Relaxed structures: Fm-3m Cu(100) on Pnma Ca2Si(011)

12 cells of Cu(100) on 1 of Ca2Si(011), with [011] along [100]; the film is strained by +1.1% and +0.2% in the plane and −0.9% along its normal. The learned potential PET-MAD placed the film on the substrate, for up to three pairs of terminations. DFT then relaxed up to 6 Å on each side of the interface, with the rest of the substrate held and the rest of the film rigid, and the same atoms of each slab alone.

The interface (Ca48Cu84Si24), relaxed in r2SCAN+rVV10:
156
Lattice="7.5898 0 0 0 10.2027 0 0 0 50.4" pbc="T T F"
Ca 3.218 3.831 7.01
Ca 0.566 8.937 7.018
Ca 6.279 1.594 7.707
Ca 5.104 6.696 7.708
Si 1.706 1.427 7.958
Si 2.087 6.526 7.956
Ca 0.838 4.049 9.13
Si 5.488 4.102 9.086
Ca 2.957 9.148 9.126
Si 5.892 9.206 9.087
Ca 3.777 2.068 10.352
Ca 0.018 7.175 10.356
Ca 0.188 0.818 10.83
Ca 3.606 5.918 10.829
Ca 6.418 3.941 11.96
Ca 4.967 9.042 11.96
Si 1.874 3.711 12.083
Si 1.921 8.812 12.083
Si 5.669 1.395 13.321
Si 5.716 6.496 13.321
Ca 2.623 1.166 13.443
Ca 1.172 6.267 13.443
Ca 3.94 4.253 14.519
Ca 7.444 9.355 14.519
Ca 0.145 3.12 15.125
Ca 3.65 8.221 15.125
Ca 4.967 1.106 16.201
Ca 6.418 6.207 16.201
Si 1.921 0.877 16.324
Si 1.874 5.978 16.324
Si 5.669 3.662 17.562
Si 5.716 8.763 17.562
Ca 2.623 3.432 17.685
Ca 1.172 8.534 17.685
Ca 7.444 1.419 18.761
Ca 3.94 6.52 18.761
Ca 3.65 0.285 19.367
Ca 0.145 5.386 19.367
Ca 4.967 3.373 20.443
Ca 6.418 8.474 20.443
Si 1.921 3.143 20.565
Si 1.874 8.245 20.565
Si 5.716 0.827 21.803
Si 5.669 5.928 21.803
Ca 1.172 0.598 21.926
Ca 2.623 5.699 21.926
Ca 7.444 3.685 23.002
Ca 3.94 8.787 23.002
Ca 3.65 2.552 23.608
Ca 0.145 7.653 23.608
Ca 6.418 0.538 24.684
Ca 4.967 5.639 24.684
Si 1.874 0.309 24.807
Si 1.921 5.41 24.807
Si 5.716 3.094 26.044
Si 5.669 8.195 26.044
Ca 1.052 2.854 26.11
Ca 2.665 7.969 26.082
Ca 3.942 0.851 27.132
Ca 7.465 5.915 27.252
Ca 3.63 4.702 27.523
Ca 0.155 9.982 27.699
Si 2.07 2.508 28.773
Si 1.808 7.715 28.799
Ca 4.638 7.868 29.37
Ca 4.293 2.679 30.55
Ca 7.52 2.728 30.588
Ca 2.364 10.177 30.634
Ca 2.307 5.405 30.681
Ca 7.462 7.771 30.92
Si 5.482 0.053 31.18
Si 5.385 5.362 31.18
Cu 6.528 1.422 32.922
Cu 6.512 4.006 32.915
Cu 4.005 6.564 32.884
Cu 4.036 9.063 32.877
Cu 4 1.352 32.973
Cu 1.482 1.455 33.028
Cu 1.459 3.957 33.04
Cu 3.982 4.059 32.963
Cu 6.506 6.476 33.067
Cu 1.464 6.557 33.125
Cu 1.489 9.061 33.111
Cu 6.539 9.14 33.063
Cu 0.152 2.706 34.722
Cu 2.778 2.708 34.717
Cu 5.261 2.711 34.706
Cu 2.803 7.81 34.741
Cu 0.209 0.186 34.774
Cu 2.759 0.15 34.76
Cu 5.257 0.163 34.78
Cu 0.191 5.231 34.778
Cu 2.748 5.264 34.763
Cu 5.24 5.253 34.781
Cu 0.162 7.812 34.78
Cu 5.255 7.813 34.752
Cu 3.999 1.441 36.516
Cu 6.523 1.438 36.516
Cu 1.476 1.451 36.5
Cu 1.471 3.966 36.5
Cu 3.994 3.976 36.518
Cu 6.519 3.978 36.517
Cu 1.471 6.544 36.507
Cu 3.997 6.533 36.526
Cu 6.522 6.527 36.525
Cu 1.475 9.076 36.507
Cu 4 9.088 36.527
Cu 6.528 9.096 36.526
Cu 0.203 0.158 38.287
Cu 2.733 0.158 38.287
Cu 5.263 0.158 38.287
Cu 0.203 2.709 38.287
Cu 2.733 2.709 38.287
Cu 5.263 2.709 38.287
Cu 0.203 5.26 38.287
Cu 2.733 5.26 38.287
Cu 5.263 5.26 38.287
Cu 0.203 7.81 38.287
Cu 2.733 7.81 38.287
Cu 5.263 7.81 38.287
Cu 1.468 1.434 40.024
Cu 3.998 1.434 40.024
Cu 6.528 1.434 40.024
Cu 1.468 3.985 40.024
Cu 3.998 3.985 40.024
Cu 6.528 3.985 40.024
Cu 1.468 6.536 40.024
Cu 3.998 6.536 40.024
Cu 6.528 6.536 40.024
Cu 1.468 9.086 40.024
Cu 3.998 9.086 40.024
Cu 6.528 9.086 40.024
Cu 0.202 0.157 41.787
Cu 2.732 0.157 41.787
Cu 5.262 0.157 41.787
Cu 0.202 2.707 41.787
Cu 2.732 2.707 41.787
Cu 5.262 2.707 41.787
Cu 0.202 5.258 41.787
Cu 2.732 5.258 41.787
Cu 5.262 5.258 41.787
Cu 0.202 7.809 41.787
Cu 2.732 7.809 41.787
Cu 5.262 7.809 41.787
Cu 1.468 1.432 43.489
Cu 3.998 1.432 43.489
Cu 6.528 1.432 43.489
Cu 1.468 3.983 43.489
Cu 3.998 3.983 43.489
Cu 6.528 3.983 43.489
Cu 1.468 6.533 43.489
Cu 3.998 6.533 43.489
Cu 6.528 6.533 43.489
Cu 1.468 9.084 43.489
Cu 3.998 9.084 43.489
Cu 6.528 9.084 43.489

The strained slab of Fm-3m Cu(100) alone (Cu84), relaxed in r2SCAN+rVV10:
84
Lattice="7.5898 0 0 0 10.2027 0 0 0 24" pbc="T T F"
Cu 1.456 1.434 6.774
Cu 3.986 1.433 6.774
Cu 6.516 1.435 6.774
Cu 1.455 3.985 6.774
Cu 3.984 3.982 6.774
Cu 6.514 3.986 6.774
Cu 1.457 6.535 6.774
Cu 3.987 6.534 6.773
Cu 6.517 6.537 6.773
Cu 1.455 9.085 6.773
Cu 3.985 9.085 6.773
Cu 6.515 9.087 6.773
Cu 0.191 0.159 8.471
Cu 2.721 0.158 8.472
Cu 5.251 0.158 8.472
Cu 0.19 2.71 8.471
Cu 2.719 2.708 8.472
Cu 5.25 2.709 8.472
Cu 0.191 5.261 8.472
Cu 2.721 5.259 8.472
Cu 5.251 5.26 8.471
Cu 0.191 7.811 8.472
Cu 2.721 7.81 8.471
Cu 5.251 7.811 8.472
Cu 1.455 1.434 10.236
Cu 3.985 1.434 10.236
Cu 6.515 1.434 10.236
Cu 1.455 3.985 10.236
Cu 3.985 3.984 10.236
Cu 6.515 3.985 10.236
Cu 1.456 6.535 10.236
Cu 3.986 6.535 10.236
Cu 6.515 6.536 10.236
Cu 1.456 9.086 10.236
Cu 3.986 9.086 10.236
Cu 6.516 9.086 10.236
Cu 0.191 0.159 12.001
Cu 2.721 0.159 12.001
Cu 5.251 0.159 12.001
Cu 0.191 2.709 12.001
Cu 2.721 2.709 12.001
Cu 5.251 2.709 12.001
Cu 0.191 5.26 12.001
Cu 2.721 5.26 12.001
Cu 5.251 5.26 12.001
Cu 0.191 7.811 12.001
Cu 2.721 7.811 12.001
Cu 5.251 7.811 12.001
Cu 1.456 1.435 13.738
Cu 3.986 1.435 13.738
Cu 6.516 1.435 13.738
Cu 1.456 3.985 13.738
Cu 3.986 3.985 13.738
Cu 6.516 3.985 13.738
Cu 1.456 6.536 13.738
Cu 3.986 6.536 13.738
Cu 6.516 6.536 13.738
Cu 1.456 9.087 13.738
Cu 3.986 9.087 13.738
Cu 6.516 9.087 13.738
Cu 0.19 0.157 15.501
Cu 2.72 0.157 15.501
Cu 5.25 0.157 15.501
Cu 0.19 2.708 15.501
Cu 2.72 2.708 15.501
Cu 5.25 2.708 15.501
Cu 0.19 5.258 15.501
Cu 2.72 5.258 15.501
Cu 5.25 5.258 15.501
Cu 0.19 7.809 15.501
Cu 2.72 7.809 15.501
Cu 5.25 7.809 15.501
Cu 1.456 1.433 17.203
Cu 3.986 1.433 17.203
Cu 6.516 1.433 17.203
Cu 1.456 3.983 17.203
Cu 3.986 3.983 17.203
Cu 6.516 3.983 17.203
Cu 1.456 6.534 17.203
Cu 3.986 6.534 17.203
Cu 6.516 6.534 17.203
Cu 1.456 9.085 17.203
Cu 3.986 9.085 17.203
Cu 6.516 9.085 17.203
